Relaxed structures: F-43m GaN(110) on I-43d Bi4Ge3O12(110)

6 cells of GaN(110) on 1 of Bi4Ge3O12(110), with [1-10] along [1-1-1]; the film is strained by −5.0% and −5.0% in the plane and +3.2% along its normal. The learned potential PET-MAD placed the film on the substrate, for up to three pairs of terminations. DFT then relaxed up to 6 Å on each side of the interface, with the rest of the substrate held and the rest of the film rigid, and the same atoms of each slab alone.

The strained slab of F-43m GaN(110) alone (72 Ga and 72 N atoms), relaxed in r2SCAN+rVV10:
144
Lattice="9.0655 0 0 -3.0218 8.5471 0 0 0 32" pbc="T T F"
N 0.721 0.244 6.896
N 3.743 0.244 6.896
N 6.764 0.244 6.896
N 0.721 4.517 6.896
N 3.743 4.517 6.896
N 6.764 4.517 6.896
Ga -0.79 3.535 7.138
Ga 2.232 3.535 7.137
Ga 5.253 3.534 7.138
Ga -0.79 7.808 7.138
Ga 2.232 7.808 7.137
Ga 5.253 7.808 7.138
Ga 0.721 1.204 8.577
Ga 3.742 1.204 8.577
Ga 6.764 1.204 8.577
N -0.79 2.332 8.618
N 2.231 2.332 8.618
N 5.253 2.332 8.618
Ga 0.721 5.478 8.577
Ga 3.742 5.478 8.577
Ga 6.764 5.478 8.577
N -0.79 6.605 8.618
N 2.231 6.605 8.618
N 5.253 6.605 8.618
N 0.72 0.207 10.249
N 3.742 0.207 10.249
N 6.764 0.207 10.249
N 0.72 4.48 10.249
N 3.742 4.48 10.249
N 6.764 4.48 10.249
Ga -0.791 3.343 10.268
Ga 2.231 3.343 10.268
Ga 5.253 3.343 10.268
Ga -0.79 7.617 10.268
Ga 2.231 7.616 10.268
Ga 5.253 7.617 10.268
Ga 0.72 1.2 11.892
Ga 3.742 1.2 11.892
Ga 6.764 1.2 11.892
N -0.791 2.337 11.898
N 2.231 2.337 11.898
N 5.253 2.337 11.898
Ga 0.72 5.474 11.892
Ga 3.742 5.474 11.892
Ga 6.764 5.474 11.892
N -0.791 6.61 11.898
N 2.231 6.61 11.898
N 5.253 6.61 11.898
N 0.72 0.201 13.534
N 3.742 0.201 13.534
N 6.764 0.201 13.534
Ga -0.791 3.34 13.534
Ga 2.23 3.34 13.534
Ga 5.252 3.34 13.534
N 0.72 4.474 13.534
N 3.742 4.474 13.534
N 6.764 4.474 13.534
Ga -0.791 7.613 13.534
Ga 2.23 7.613 13.534
Ga 5.252 7.613 13.534
Ga 0.719 1.203 15.175
Ga 3.741 1.203 15.175
Ga 6.763 1.203 15.175
N -0.79 2.337 15.175
N 2.231 2.337 15.175
N 5.253 2.337 15.175
Ga 0.719 5.476 15.175
Ga 3.741 5.476 15.175
Ga 6.763 5.476 15.175
N -0.79 6.611 15.175
N 2.231 6.611 15.175
N 5.253 6.611 15.175
N 0.72 0.201 16.817
N 3.742 0.201 16.817
N 6.764 0.201 16.817
Ga -0.791 3.34 16.817
Ga 2.23 3.34 16.817
Ga 5.252 3.34 16.817
N 0.72 4.474 16.817
N 3.742 4.474 16.817
N 6.764 4.474 16.817
Ga -0.791 7.613 16.817
Ga 2.23 7.613 16.817
Ga 5.252 7.613 16.817
Ga 0.719 1.203 18.458
Ga 3.741 1.203 18.458
Ga 6.763 1.203 18.458
N -0.79 2.337 18.458
N 2.231 2.337 18.458
N 5.253 2.337 18.458
Ga 0.719 5.476 18.458
Ga 3.741 5.476 18.458
Ga 6.763 5.476 18.458
N -0.79 6.611 18.458
N 2.231 6.611 18.458
N 5.253 6.611 18.458
N 0.72 0.201 20.099
N 3.742 0.201 20.099
N 6.764 0.201 20.099
Ga -0.791 3.34 20.1
Ga 2.23 3.34 20.1
Ga 5.252 3.34 20.1
N 0.72 4.474 20.099
N 3.742 4.474 20.099
N 6.764 4.474 20.099
Ga -0.791 7.613 20.1
Ga 2.23 7.613 20.1
Ga 5.252 7.613 20.1
Ga 0.719 1.211 21.721
Ga 3.741 1.211 21.721
Ga 6.763 1.211 21.721
N -0.791 2.346 21.743
N 2.231 2.346 21.743
N 5.253 2.346 21.743
Ga 0.719 5.485 21.721
Ga 3.741 5.485 21.721
Ga 6.763 5.485 21.721
N -0.791 6.619 21.743
N 2.231 6.619 21.743
N 5.253 6.619 21.743
N 0.721 0.196 23.367
N 3.743 0.196 23.367
N 6.764 0.196 23.367
Ga -0.791 3.345 23.413
Ga 2.231 3.345 23.413
Ga 5.253 3.345 23.413
N 0.721 4.47 23.367
N 3.743 4.47 23.367
N 6.764 4.47 23.367
Ga -0.791 7.619 23.413
Ga 2.231 7.619 23.413
Ga 5.253 7.619 23.413
Ga 0.719 1.401 24.839
Ga 3.741 1.401 24.839
Ga 6.763 1.401 24.839
Ga 0.719 5.675 24.839
Ga 3.741 5.675 24.839
Ga 6.763 5.675 24.839
N -0.791 2.378 25.09
N 2.231 2.378 25.09
N 5.253 2.378 25.09
N -0.791 6.651 25.09
N 2.231 6.651 25.09
N 5.253 6.651 25.09

The interface (20 Bi, 72 Ga, 15 Ge, 72 N and 60 O atoms), relaxed in r2SCAN+rVV10:
239
Lattice="9.0655 0 0 -3.0218 8.5471 0 0 0 51.2" pbc="T T F"
O -0.522 5.05 6.531
O 4.325 2.734 7.044
Bi 6.123 1.476 7.071
O -0.042 2.118 7.416
Ge -0.662 3.753 7.639
Bi 0.481 6.662 7.962
O 6.802 3.193 8.21
O 4.332 8.471 8.347
O 4.68 0.608 8.465
Ge 3.792 2.171 8.592
O 2.119 2.22 9.012
O 0.114 4.721 8.966
Bi 0.384 0.941 9.127
O 5.021 5.793 9.072
O 2.286 6.306 9.133
Ge 3.891 7.072 9.336
O -0.602 7.506 9.625
O 4.424 2.897 10.068
Bi 5.996 4.375 10.297
Bi 1.683 4.272 10.452
O 0.12 2.567 10.708
O 3.914 7.711 10.989
Ge -0.724 6.911 11.287
O 6.667 6.494 11.522
Bi 5.073 0.734 11.581
O 0.231 5.469 11.609
O 6.624 2.236 11.777
O 4.579 4.805 11.979
Ge -0.755 2.137 12.194
O -0.094 8.079 12.435
O -0.094 0.56 12.595
O 2.07 4.037 12.835
Bi 5.039 7.126 12.804
O 3.974 1.998 13.004
Ge 3.777 3.739 13.12
O 2.927 8.455 13.405
O -0.559 3.107 13.645
Bi 2.017 0.704 14.045
Bi 0.507 4.978 14.045
O -2.07 7.381 14.445
O 4.438 4.181 14.685
Ge 2.266 8.013 14.97
O 2.463 6.272 15.086
Bi 6.55 2.853 15.286
O 0.559 8.31 15.255
O -1.605 4.833 15.495
O 1.416 3.806 15.655
Ge -2.266 6.41 15.896
O 6.138 0.467 16.136
O 5.092 6.508 16.296
O 1.605 1.161 16.536
Bi 3.528 4.99 16.505
O 8.114 2.276 16.705
Ge 0.755 2.671 16.821
O 5.485 3.441 17.106
O -1.417 6.919 17.346
Bi 3.013 0 17.746
Bi 7.546 0 17.746
O 3.116 6.919 18.146
O 0.952 3.441 18.386
Ge 5.288 2.671 18.671
O 3.581 2.276 18.787
O 6.138 1.161 18.956
Bi -1.004 4.99 18.987
O 0.559 6.508 19.197
O 1.605 0.467 19.356
Ge 2.257 6.435 19.597
O 5.955 3.77 19.851
O 2.89 4.879 20.056
Bi 2.019 2.883 20.211
O -2.166 6.278 20.258
O 5.169 8.497 20.29
Ge -2.223 7.995 20.522
O -0.158 4.05 20.777
O 2.316 7.541 20.996
Bi 6.602 0.957 21.401
Bi 5.08 4.952 21.519
O 4.083 3.047 21.866
O -1.422 8.248 22.084
Ge -0.702 3.931 22.464
Bi 0.708 7.278 22.593
O 6.717 4.381 22.729
O -0.678 2.179 22.827
O 4.366 8.178 22.853
O 4.627 0.656 22.969
O 0.441 4.947 23.327
Ge 3.856 2.169 23.382
O 3.495 5.505 23.388
O 2.113 2.092 23.639
Bi 0.401 0.649 23.945
Ge 3.708 7.128 24.079
O 2.033 7.176 24.725
O 4.446 3.042 24.781
Bi 2.201 4.396 24.798
O 5.065 7.371 25.117
N 6.412 1.1 26.449
N 0.356 1.194 26.377
Ga 4.864 2.126 26.418
N 3.388 0.959 26.508
N 6.476 5.212 26.533
N 0.513 5.389 26.501
N 3.341 5.419 26.559
Ga 4.997 6.309 26.618
Ga 1.901 6.659 26.63
Ga 7.863 2.137 26.736
Ga -1.107 6.225 26.716
Ga 1.946 2.004 26.791
Ga 0.37 0.059 28.114
Ga 6.453 0.154 28.128
N 4.894 3.197 28.118
Ga 3.402 0.109 28.203
N 1.91 3.236 28.214
N -1.081 3.26 28.237
Ga 6.412 4.32 28.198
Ga 0.431 4.395 28.17
Ga 3.423 4.378 28.168
N -1.126 7.492 28.163
N 4.91 7.497 28.167
N 1.917 7.589 28.247
N 0.4 1.074 29.787
N 6.447 1.112 29.822
Ga 4.92 2.233 29.794
N 0.4 5.391 29.822
N 3.417 5.372 29.824
N 6.424 5.359 29.839
Ga -1.135 6.499 29.837
Ga 1.918 6.521 29.842
Ga 4.925 6.519 29.826
N 3.405 1.099 29.852
Ga 1.9 2.227 29.866
Ga 7.964 2.228 29.861
Ga 0.393 0.096 31.461
Ga 3.417 0.096 31.478
Ga 6.437 0.111 31.462
N -1.109 3.243 31.479
N 1.899 3.247 31.477
N 4.923 3.225 31.457
Ga 0.393 4.388 31.467
Ga 3.422 4.374 31.466
Ga 6.43 4.366 31.475
N -1.118 7.508 31.469
N 1.909 7.515 31.477
N 4.923 7.514 31.47
N 0.393 1.101 33.109
N 3.415 1.101 33.109
N 6.437 1.101 33.109
Ga 1.905 2.236 33.11
Ga 4.927 2.236 33.11
Ga 7.949 2.236 33.11
N 0.393 5.375 33.109
N 3.415 5.375 33.109
N 6.437 5.375 33.109
Ga -1.117 6.51 33.11
Ga 1.905 6.51 33.11
Ga 4.927 6.51 33.11
Ga 0.394 0.099 34.751
Ga 3.416 0.099 34.751
Ga 6.438 0.099 34.751
N -1.118 3.238 34.751
N 1.904 3.238 34.751
N 4.926 3.238 34.751
Ga 0.394 4.373 34.751
Ga 3.416 4.373 34.751
Ga 6.438 4.373 34.751
N -1.118 7.512 34.751
N 1.904 7.512 34.751
N 4.926 7.512 34.751
N 0.393 1.101 36.392
N 3.415 1.101 36.392
N 6.437 1.101 36.392
Ga 1.905 2.236 36.393
Ga 4.927 2.236 36.393
Ga 7.949 2.236 36.393
N 0.393 5.375 36.392
N 3.415 5.375 36.392
N 6.437 5.375 36.392
Ga -1.117 6.51 36.393
Ga 1.905 6.51 36.393
Ga 4.927 6.51 36.393
Ga 0.394 0.099 38.034
Ga 3.416 0.099 38.034
Ga 6.438 0.099 38.034
N -1.118 3.238 38.034
N 1.904 3.238 38.034
N 4.926 3.238 38.034
Ga 0.394 4.373 38.034
Ga 3.416 4.373 38.034
Ga 6.438 4.373 38.034
N -1.118 7.512 38.034
N 1.904 7.512 38.034
N 4.926 7.512 38.034
N 0.393 1.101 39.675
N 3.415 1.101 39.675
N 6.437 1.101 39.675
Ga 1.905 2.236 39.675
Ga 4.927 2.236 39.675
Ga 7.949 2.236 39.675
N 0.393 5.375 39.675
N 3.415 5.375 39.675
N 6.437 5.375 39.675
Ga -1.117 6.51 39.675
Ga 1.905 6.51 39.675
Ga 4.927 6.51 39.675
Ga 0.394 0.091 41.297
Ga 3.416 0.091 41.297
Ga 6.438 0.091 41.297
N -1.118 3.229 41.319
N 1.904 3.229 41.319
N 4.926 3.229 41.319
Ga 0.394 4.364 41.297
Ga 3.416 4.364 41.297
Ga 6.438 4.364 41.297
N -1.118 7.503 41.319
N 1.904 7.503 41.319
N 4.926 7.503 41.319
N 0.393 1.105 42.943
N 3.415 1.105 42.943
N 6.436 1.105 42.943
N 0.393 5.379 42.943
N 3.415 5.379 42.943
N 6.436 5.379 42.943
Ga 1.905 2.23 42.989
Ga 4.926 2.23 42.989
Ga 7.948 2.23 42.989
Ga -1.117 6.504 42.989
Ga 1.904 6.504 42.989
Ga 4.926 6.504 42.989
Ga 0.394 4.174 44.415
Ga 3.416 4.174 44.415
Ga 6.438 4.174 44.415
Ga -2.627 8.448 44.415
Ga 0.395 8.448 44.415
Ga 3.416 8.448 44.415
N -1.117 3.197 44.666
N 1.905 3.197 44.666
N 4.926 3.197 44.666
N -1.117 7.471 44.666
N 1.905 7.471 44.666
N 4.926 7.471 44.666
